Relaxed structures: P63/mmc Nb4AlC3(0001) on P-6m2 WC(10-11)

8 cells of Nb4AlC3(0001) on 6 of WC(10-11), with [1-540] along [11-2-3]; the film is strained by +0.0% and −3.0% in the plane and +1.4% along its normal. The learned potential PET-MAD placed the film on the substrate, for up to three pairs of terminations. DFT then relaxed up to 6 Å on each side of the interface, with the rest of the substrate held and the rest of the film rigid, and the same atoms of each slab alone.

The interface (8 Al, 66 C, 32 Nb and 42 W atoms), relaxed in r2SCAN+rVV10:
148
Lattice="-2.9049 7.5774 0 -7.2623 -3.7887 0 0 0 38.4" pbc="T T F"
C -7.265 -0.844 7.304
C -4.36 -0.844 7.304
C -8.717 2.945 7.304
C -5.812 2.945 7.304
C -2.908 2.945 7.304
C -4.36 6.734 7.304
W -5.808 -2.392 7.59
W -7.26 1.397 7.59
W -4.355 1.397 7.59
W -1.45 1.397 7.59
W -5.808 5.185 7.59
W -2.903 5.185 7.59
C -7.263 -2.931 9.147
C -8.715 0.858 9.147
C -5.81 0.858 9.147
C -2.905 0.858 9.147
C -7.263 4.646 9.147
C -4.358 4.646 9.147
W -7.263 -0.765 9.439
W -4.358 -0.765 9.439
W -8.716 3.023 9.439
W -5.811 3.023 9.439
W -2.906 3.023 9.439
W -4.358 6.812 9.439
C -5.811 -1.276 11.042
C -2.906 -1.276 11.042
C -7.264 2.513 11.042
C -4.359 2.513 11.042
C -1.454 2.513 11.042
C -2.906 6.301 11.042
W -7.262 -2.887 11.346
W -8.715 0.901 11.346
W -5.81 0.901 11.346
W -2.905 0.901 11.346
W -7.262 4.69 11.346
W -4.357 4.69 11.346
C -7.262 0.393 12.925
C -4.357 0.393 12.925
C -1.453 0.393 12.925
C -8.715 4.182 12.925
C -5.81 4.182 12.925
C -2.905 4.182 12.925
W -5.81 -1.223 13.239
W -2.905 -1.223 13.239
W -7.262 2.566 13.239
W -4.357 2.566 13.239
W -1.453 2.566 13.239
W -2.905 6.355 13.239
C -7.263 -1.723 14.814
C -4.36 -1.724 14.815
C -8.718 2.063 14.811
C -5.811 2.062 14.811
C -2.904 2.062 14.811
C -4.361 5.851 14.812
W -4.356 0.448 15.117
W -1.452 0.444 15.117
W -7.264 0.451 15.114
W -8.718 4.235 15.117
W -5.815 4.236 15.112
W -2.909 4.238 15.11
C -5.811 -0.054 16.672
C -2.901 -0.061 16.679
C -7.268 3.739 16.68
C -4.36 3.735 16.664
C -1.454 3.736 16.662
C -2.907 7.521 16.689
W -7.264 -1.675 17.019
W -4.373 -1.679 17.022
W -8.715 2.12 17.013
W -5.806 2.127 17.008
W -2.894 2.119 17.01
W -4.368 5.894 17.021
C -7.249 1.63 18.639
C -4.328 1.648 18.628
C -1.433 1.645 18.636
C -2.913 5.371 18.636
C -5.823 -2.171 18.685
C -5.834 5.359 18.658
W -8.682 0.013 18.792
W -5.792 0.019 18.802
W -2.943 -0.006 18.818
W -0.075 -0.025 18.844
W -7.313 3.781 18.842
W -4.351 3.783 18.807
Nb -8.014 -1.45 21.042
Nb -7 1.467 20.991
Nb -3.88 1.895 20.991
Nb -5.837 4.324 21.138
Nb -2.791 4.79 21.053
Nb -4.918 -0.973 21.151
Nb -8.913 3.855 21.23
Nb -1.823 -0.444 21.256
C -2.454 2.999 22.249
C -6.635 -0.3 22.288
C -3.561 0.185 22.346
C -8.633 2.07 22.294
C -5.547 2.527 22.253
C -0.462 0.66 22.406
C -7.519 4.908 22.424
C -4.438 5.384 22.366
Nb -8.322 0.324 23.584
Nb -5.241 0.807 23.601
Nb -2.155 1.29 23.643
Nb -7.22 3.15 23.637
Nb -4.13 3.631 23.593
Nb -6.334 -2.037 23.674
Nb -3.237 -1.57 23.683
Nb -3.043 6.468 23.676
C -8.019 -1.408 24.983
C -4.926 -0.929 24.99
C -1.835 -0.462 24.999
C -6.925 1.413 24.979
C -3.845 1.895 24.98
C -8.909 3.793 24.996
C -5.819 4.257 24.984
C -2.741 4.727 24.981
Nb -6.611 -0.319 26.328
Nb -3.524 0.154 26.328
Nb -0.438 0.628 26.328
Nb -8.608 2.048 26.328
Nb -5.521 2.522 26.328
Nb -2.435 2.996 26.328
Nb -7.519 4.89 26.328
Nb -4.432 5.364 26.328
C -6.3 -2.063 27.639
C -3.214 -1.589 27.639
C -8.297 0.305 27.639
C -5.211 0.779 27.639
C -2.124 1.252 27.639
C -7.208 3.146 27.639
C -4.121 3.62 27.639
C -3.032 6.462 27.639
Nb -7.986 -1.438 28.836
Nb -4.9 -0.964 28.836
Nb -1.813 -0.491 28.836
Nb -6.897 1.404 28.836
Nb -3.81 1.877 28.836
Nb -8.894 3.772 28.836
Nb -5.808 4.245 28.836
Nb -2.721 4.719 28.836
Al -6.577 -0.346 31.067
Al -3.491 0.128 31.067
Al -0.404 0.601 31.067
Al -8.574 2.022 31.067
Al -5.488 2.496 31.067
Al -2.401 2.969 31.067
Al -7.485 4.863 31.067
Al -4.399 5.337 31.067

The strained slab of P63/mmc Nb4AlC3(0001) alone (8 Al, 24 C and 32 Nb atoms), relaxed in r2SCAN+rVV10:
64
Lattice="-2.9049 7.5774 0 -7.2623 -3.7887 0 0 0 23.04" pbc="T T F"
Nb -8.032 -1.413 6.58
Nb -4.946 -0.94 6.58
Nb -1.859 -0.466 6.58
Nb -6.943 1.428 6.58
Nb -3.857 1.902 6.58
Nb -8.94 3.796 6.58
Nb -5.854 4.27 6.58
Nb -2.767 4.743 6.58
C -6.631 -0.316 7.726
C -3.545 0.158 7.726
C -0.458 0.631 7.726
C -8.628 2.052 7.726
C -5.542 2.526 7.726
C -2.455 2.999 7.726
C -7.539 4.894 7.726
C -4.452 5.367 7.726
Nb -6.323 -2.057 9.057
Nb -3.237 -1.583 9.057
Nb -8.321 0.311 9.057
Nb -5.234 0.785 9.057
Nb -2.148 1.259 9.057
Nb -7.231 3.153 9.057
Nb -4.145 3.627 9.057
Nb -3.056 6.468 9.057
C -8.012 -1.432 10.412
C -4.926 -0.959 10.412
C -1.839 -0.485 10.412
C -6.923 1.409 10.412
C -3.836 1.883 10.412
C -8.92 3.777 10.412
C -5.833 4.251 10.412
C -2.747 4.724 10.412
Nb -6.613 -0.334 11.747
Nb -3.526 0.139 11.747
Nb -0.44 0.613 11.747
Nb -8.61 2.034 11.747
Nb -5.524 2.507 11.747
Nb -2.437 2.981 11.747
Nb -7.521 4.875 11.747
Nb -4.434 5.349 11.747
C -6.302 -2.078 13.059
C -3.216 -1.604 13.059
C -8.299 0.29 13.059
C -5.213 0.764 13.059
C -2.126 1.237 13.059
C -7.21 3.132 13.059
C -4.123 3.605 13.059
C -3.034 6.447 13.059
Nb -7.988 -1.453 14.256
Nb -4.902 -0.979 14.256
Nb -1.815 -0.506 14.256
Nb -6.899 1.389 14.256
Nb -3.812 1.862 14.256
Nb -8.896 3.757 14.256
Nb -5.81 4.23 14.256
Nb -2.723 4.704 14.256
Al -6.579 -0.361 16.487
Al -3.493 0.113 16.487
Al -0.406 0.586 16.487
Al -8.576 2.007 16.487
Al -5.49 2.481 16.487
Al -2.404 2.954 16.487
Al -7.487 4.849 16.487
Al -4.401 5.322 16.487

The interface (8 Al, 66 C, 32 Nb and 42 W atoms), relaxed in r2SCAN+rVV10:
148
Lattice="-2.9049 7.5774 0 -7.2623 -3.7887 0 0 0 38.4" pbc="T T F"
C -7.265 -0.844 7.46
C -4.36 -0.844 7.46
C -8.717 2.945 7.46
C -5.812 2.945 7.46
C -2.908 2.945 7.46
C -4.36 6.734 7.46
W -5.808 -2.392 7.746
W -7.26 1.397 7.746
W -4.355 1.397 7.746
W -1.45 1.397 7.746
W -5.808 5.185 7.746
W -2.903 5.185 7.746
C -7.263 -2.931 9.303
C -8.715 0.858 9.303
C -5.81 0.858 9.303
C -2.905 0.858 9.303
C -7.263 4.646 9.303
C -4.358 4.646 9.303
W -7.263 -0.765 9.595
W -4.358 -0.765 9.595
W -8.716 3.023 9.595
W -5.811 3.023 9.595
W -2.906 3.023 9.595
W -4.358 6.812 9.595
C -5.811 -1.276 11.198
C -2.906 -1.276 11.198
C -7.264 2.513 11.198
C -4.359 2.513 11.198
C -1.454 2.513 11.198
C -2.906 6.301 11.198
W -7.262 -2.887 11.502
W -8.715 0.901 11.502
W -5.81 0.901 11.502
W -2.905 0.901 11.502
W -7.262 4.69 11.502
W -4.357 4.69 11.502
C -7.262 0.393 13.081
C -4.357 0.393 13.081
C -1.453 0.393 13.081
C -8.715 4.182 13.081
C -5.81 4.182 13.081
C -2.905 4.182 13.081
W -5.81 -1.223 13.395
W -2.905 -1.223 13.395
W -7.262 2.566 13.395
W -4.357 2.566 13.395
W -1.453 2.566 13.395
W -2.905 6.355 13.395
C -7.265 -1.728 14.973
C -4.359 -1.729 14.97
C -8.716 2.058 14.969
C -5.81 2.059 14.973
C -2.908 2.059 14.973
C -4.358 5.845 14.967
W -7.265 0.446 15.27
W -4.357 0.448 15.269
W -1.451 0.45 15.268
W -8.719 4.24 15.268
W -5.812 4.235 15.265
W -2.907 4.233 15.27
C -5.818 -0.063 16.841
C -2.905 -0.06 16.825
C -7.265 3.73 16.833
C -4.356 3.729 16.846
C -1.456 3.725 16.848
C -2.91 7.523 16.84
W -7.268 -1.678 17.191
W -4.355 -1.682 17.165
W -8.72 2.117 17.154
W -5.811 2.12 17.174
W -2.902 2.115 17.188
W -4.357 5.897 17.155
C -7.272 1.633 18.742
C -5.816 -2.171 18.793
C -4.346 1.618 18.784
C -1.46 1.611 18.793
C -5.788 5.39 18.778
C -2.919 5.392 18.769
W -5.78 0.004 18.929
W -2.934 -0.039 18.938
W -7.305 3.778 18.942
W -8.699 0.033 18.965
W -4.376 3.789 18.969
W -2.955 7.535 18.976
Al -8.848 2.455 20.844
Al -4.719 5.971 20.759
Al -5.739 -2.214 20.877
Al -4.141 1.16 20.945
Al -1.325 1.448 20.867
Al -5.962 3.163 21.097
Al -7.106 0.21 21.176
Al -2.872 3.662 21.17
Nb -3.631 -0.877 23.171
Nb -7.631 3.861 23.199
Nb -4.552 4.354 23.218
Nb -3.423 7.171 23.154
Nb -6.748 -1.371 23.299
Nb -8.731 1.018 23.263
Nb -5.66 1.48 23.257
Nb -2.583 1.962 23.269
C -6.423 -3.126 24.447
C -5.325 -0.274 24.438
C -2.244 0.187 24.405
C -6.255 4.971 24.425
C -3.17 5.449 24.443
C -7.339 2.125 24.461
C -4.266 2.597 24.457
C -1.177 3.055 24.474
Nb -5.03 -1.994 25.742
Nb -3.953 0.834 25.743
Nb -0.87 1.305 25.745
Nb -9.029 2.741 25.749
Nb -5.943 3.218 25.749
Nb -4.853 6.057 25.733
Nb -7.031 0.365 25.768
Nb -2.858 3.682 25.762
C -6.724 -1.373 27.096
C -3.638 -0.899 27.096
C -8.721 0.995 27.096
C -5.635 1.469 27.096
C -2.548 1.942 27.096
C -7.632 3.837 27.096
C -4.545 4.31 27.096
C -3.456 7.152 27.096
Nb -6.411 -3.12 28.408
Nb -8.409 -0.753 28.408
Nb -5.322 -0.279 28.408
Nb -2.236 0.195 28.408
Nb -7.319 2.089 28.408
Nb -4.233 2.562 28.408
Nb -6.23 4.93 28.408
Nb -3.143 5.404 28.408
C -5.014 -2.016 29.801
C -7.011 0.352 29.801
C -3.925 0.825 29.801
C -0.839 1.299 29.801
C -9.008 2.72 29.801
C -5.922 3.193 29.801
C -2.836 3.667 29.801
C -4.833 6.035 29.801
Nb -6.7 -1.393 30.925
Nb -3.614 -0.919 30.925
Nb -8.697 0.975 30.925
Nb -5.611 1.449 30.925
Nb -2.525 1.923 30.925
Nb -7.608 3.817 30.925
Nb -4.522 4.29 30.925
Nb -3.432 7.132 30.925

The strained slab of P63/mmc Nb4AlC3(0001) alone (8 Al, 24 C and 32 Nb atoms), relaxed in r2SCAN+rVV10:
64
Lattice="-2.9049 7.5774 0 -7.2623 -3.7887 0 0 0 23.04" pbc="T T F"
Al -5.085 -2.013 6.527
Al -7.082 0.355 6.527
Al -3.996 0.828 6.527
Al -0.909 1.302 6.527
Al -9.08 2.722 6.527
Al -5.993 3.196 6.527
Al -2.907 3.67 6.527
Al -4.904 6.037 6.527
Nb -6.775 -1.388 8.789
Nb -3.688 -0.914 8.789
Nb -8.772 0.98 8.789
Nb -5.686 1.454 8.789
Nb -2.599 1.927 8.789
Nb -7.683 3.821 8.789
Nb -4.596 4.295 8.789
Nb -3.507 7.136 8.789
C -6.468 -3.13 10.005
C -5.379 -0.288 10.005
C -2.292 0.185 10.005
C -7.376 2.08 10.005
C -4.289 2.553 10.005
C -1.203 3.027 10.005
C -6.286 4.921 10.005
C -3.2 5.395 10.005
Nb -5.077 -2.026 11.312
Nb -7.074 0.342 11.312
Nb -3.988 0.816 11.312
Nb -0.902 1.29 11.312
Nb -9.072 2.71 11.312
Nb -5.985 3.184 11.312
Nb -2.899 3.657 11.312
Nb -4.896 6.025 11.312
C -6.763 -1.402 12.66
C -3.677 -0.929 12.66
C -8.761 0.966 12.66
C -5.674 1.439 12.66
C -2.588 1.913 12.66
C -7.671 3.807 12.66
C -4.585 4.281 12.66
C -3.496 7.122 12.66
Nb -6.451 -3.15 13.972
Nb -5.362 -0.308 13.972
Nb -2.275 0.165 13.972
Nb -7.359 2.059 13.972
Nb -4.272 2.533 13.972
Nb -1.186 3.007 13.972
Nb -6.269 4.901 13.972
Nb -3.183 5.375 13.972
C -5.054 -2.046 15.365
C -7.051 0.322 15.365
C -3.964 0.796 15.365
C -0.878 1.27 15.365
C -9.048 2.69 15.365
C -5.962 3.164 15.365
C -2.875 3.638 15.365
C -4.872 6.005 15.365
Nb -6.74 -1.422 16.489
Nb -3.653 -0.948 16.489
Nb -8.737 0.946 16.489
Nb -5.651 1.419 16.489
Nb -2.564 1.893 16.489
Nb -7.648 3.787 16.489
Nb -4.561 4.261 16.489
Nb -3.472 7.102 16.489
